Relaxed crystal structures

Zr6PtSn (Pm-3), relaxed in r2SCAN:
{"group": "Pm-3", "cell": {"a": 5.527}, "sites": [["Zr", "6f", 0.2418, 0, 0.5], ["Pt", "1a", 0, 0, 0], ["Sn", "1b", 0.5, 0.5, 0.5]]}

Zr5Sn3 (P63/mcm), relaxed in r2SCAN:
{"group": "P6_3/mcm", "cell": {"a": 8.52, "c": 5.802}, "sites": [["Zr", "4d", "1/3", "2/3", 0], ["Zr", "6g", 0.2488, 0, 0.25], ["Sn", "6g", 0.6089, 0, 0.25]]}

Zr5Sn3 (P63/mcm), relaxed in LDA:
{"group": "P6_3/mcm", "cell": {"a": 8.376, "c": 5.678}, "sites": [["Zr", "4d", "1/3", "2/3", 0], ["Zr", "6g", 0.2473, 0, 0.25], ["Sn", "6g", 0.6085, 0, 0.25]]}

Zr5Sn4 (P63/mcm), relaxed in r2SCAN:
{"group": "P6_3/mcm", "cell": {"a": 8.825, "c": 5.963}, "sites": [["Zr", "4d", "1/3", "2/3", 0], ["Zr", "6g", 0.2795, 0, 0.25], ["Sn", "2b", 0, 0, 0], ["Sn", "6g", 0.6126, 0, 0.25]]}

PtSn2 (Fm-3m), relaxed in r2SCAN:
{"group": "Fm-3m", "cell": {"a": 6.484}, "sites": [["Pt", "4a", 0, 0, 0], ["Sn", "8c", 0.25, 0.25, 0.25]]}

PtIn2 (Fm-3m), no spin, relaxed in r2SCAN:
{"group": "Fm-3m", "cell": {"a": 6.405}, "sites": [["Pt", "4a", 0, 0, 0], ["In", "8c", 0.25, 0.25, 0.25]]}

PtSn2 (Fm-3m), relaxed in LDA:
{"group": "Fm-3m", "cell": {"a": 6.406}, "sites": [["Pt", "4a", 0, 0, 0], ["Sn", "8c", 0.25, 0.25, 0.25]]}

Zr7Pt3 (P63mc), relaxed in r2SCAN:
{"group": "P6_3mc", "cell": {"a": 9.259, "c": 5.828}, "sites": [["Zr", "2b", "1/3", "2/3", 0], ["Zr", "6c", 0.1362, 0.8638, 0.1609], ["Zr", "6c", 0.4582, 0.5418, 0.4503], ["Pt", "6c", 0.1881, 0.8119, 0.7207]]}

Pt3Sn2 (Cmcm), relaxed in r2SCAN:
{"group": "Cmcm", "cell": {"a": 3.842, "b": 12.575, "c": 7.833}, "sites": [["Pt", "4c", 0, 0.4699, 0.25], ["Pt", "8f", 0, 0.3429, 0.5597], ["Sn", "4a", 0, 0, 0], ["Sn", "4c", 0, 0.2535, 0.25]]}

Pt3Sn2 (Pnma), relaxed in r2SCAN:
{"group": "Pnma", "cell": {"a": 7.575, "b": 5.568, "c": 8.892}, "sites": [["Pt", "8d", 0.2429, 0.0002, 0.1088], ["Pt", "4c", 0.9045, 0.25, 0.1464], ["Sn", "4c", 0.5562, 0.25, 0.0871], ["Sn", "4c", 0.5887, 0.25, 0.6371]]}
